Relaxed surfaces of GaMn4Co5 (C2/m)

Miller indices refer to the conventional cell with roughly a = 12.1 Å, b = 4.0 Å, c = 4.9 Å, beta = 105.8°. A slab's termination, or an adsorbate's site, needn't be the most stable one. Unless it was free, the lattice is the bulk crystal's, which may come from another functional.

A (510) slab with N added as an adsorbate (20 Co, 4 Ga, 16 Mn and 1 N atoms, net moment 69.4 μB), relaxed in RPBE with the first 20 atoms held:
41
Lattice="4.9918 0 0 -1.6807 11.7397 0 0 0 20.4635" pbc="T T F"
Ga 1.618 9.416 5.814
Mn 4.912 0.011 5.89
Mn 1.65 2.361 5.892
Mn 3.297 4.759 5.915
Mn 0.037 7.068 5.95
Co 4.149 2.399 6.012
Co 0.792 4.691 5.99
Co 2.551 7.12 5.994
Co -0.876 9.396 6.023
Co 0.736 11.734 6.027
Co 0.783 1.178 7.928
Mn 3.287 1.205 7.936
Co 2.497 3.544 7.936
Mn -0.045 10.584 7.943
Mn -0.009 3.557 7.966
Ga 1.646 5.911 7.991
Co 4.139 5.907 7.99
Mn 3.276 8.244 7.977
Co 0.785 8.283 8.024
Co 2.447 10.588 7.994
Ga 1.616 2.369 9.932
Co 2.447 0.008 9.97
Mn 4.943 0.024 9.975
Mn 3.313 4.741 9.983
Mn -0.015 7.076 10.025
Co 2.489 7.108 10.033
Co -0.876 9.429 9.965
Mn 1.614 9.438 10.017
Co 4.113 2.374 10.056
Co 0.807 4.728 10.055
Co -0.833 5.874 11.942
Co 0.844 8.289 11.933
Co 2.415 10.638 11.932
Co 0.528 1.051 12.033
Co 2.612 3.702 12.014
Mn 3.084 1.225 12.1
Mn 0.07 3.518 12.112
Mn 1.648 5.951 12.075
Mn 3.338 8.275 12.073
Ga -0.07 10.582 12.153
N 1.576 2.393 12.676

A (510) slab with N added as an adsorbate (20 Co, 4 Ga, 16 Mn and 1 N atoms, net moment 69.4 μB), relaxed in RPBE with the first 20 atoms held:
41
Lattice="4.9918 0 0 -1.6807 11.7397 0 0 0 20.4635" pbc="T T F"
Ga 1.618 9.416 5.814
Mn 4.912 0.011 5.89
Mn 1.65 2.361 5.892
Mn 3.297 4.759 5.915
Mn 0.037 7.068 5.95
Co 4.149 2.399 6.012
Co 0.792 4.691 5.99
Co 2.551 7.12 5.994
Co -0.876 9.396 6.023
Co 0.736 11.734 6.027
Co 0.783 1.178 7.928
Mn 3.287 1.205 7.936
Co 2.497 3.544 7.936
Mn -0.045 10.584 7.943
Mn -0.009 3.557 7.966
Ga 1.646 5.911 7.991
Co 4.139 5.907 7.99
Mn 3.276 8.244 7.977
Co 0.785 8.283 8.024
Co 2.447 10.588 7.994
Co 0.757 11.73 9.947
Mn 4.939 0.027 9.991
Ga 1.609 2.367 10.02
Co 4.11 2.372 9.981
Co 0.823 4.749 10.028
Mn 3.317 4.74 9.995
Mn -0.002 7.087 10.017
Co 2.497 7.107 10.032
Co -0.876 9.429 9.961
Mn 1.615 9.427 9.999
Co -0.769 5.92 11.932
Co 0.855 8.31 11.924
Co 2.331 10.576 11.929
Co 0.481 1.206 12.019
Co 2.67 3.556 12.002
Mn 2.973 1.039 12.076
Mn 0.203 3.712 12.094
Mn 1.721 5.937 12.093
Mn 3.35 8.28 12.064
Ga -0.178 10.621 12.157
N 4.076 2.383 12.658

A (510) slab (20 Co, 4 Ga and 16 Mn atoms, net moment 71.1 μB), relaxed in RPBE with the first 20 atoms held:
40
Lattice="4.9918 0 0 -1.6807 11.7397 0 0 0 20.4635" pbc="T T F"
Ga 1.618 9.416 5.814
Mn 4.912 0.011 5.89
Mn 1.65 2.361 5.892
Mn 3.297 4.759 5.915
Mn 0.037 7.068 5.95
Co 4.149 2.399 6.012
Co 0.792 4.691 5.99
Co 2.551 7.12 5.994
Co -0.876 9.396 6.023
Co 0.736 11.734 6.027
Co 0.783 1.178 7.928
Mn 3.287 1.205 7.936
Co 2.497 3.544 7.936
Mn -0.045 10.584 7.943
Mn -0.009 3.557 7.966
Ga 1.646 5.911 7.991
Co 4.139 5.907 7.99
Mn 3.276 8.244 7.977
Co 0.785 8.283 8.024
Co 2.447 10.588 7.994
Co 2.475 0.001 9.938
Mn 4.977 0.039 9.985
Ga 1.615 2.374 9.972
Co 4.113 2.375 9.972
Co 0.764 4.739 10.027
Mn 3.27 4.728 9.999
Mn -0.027 7.079 10.028
Co 2.477 7.106 10.036
Co -0.866 9.435 9.969
Mn 1.626 9.44 10.02
Co 0.845 8.29 11.937
Co 2.46 10.629 11.939
Co 0.711 1.161 11.966
Mn 3.224 1.214 12.012
Mn -0.036 3.522 12.044
Co 2.471 3.589 11.979
Co 4.105 5.885 11.956
Mn 1.612 5.924 12.069
Mn 3.341 8.275 12.072
Ga -0.033 10.607 12.15
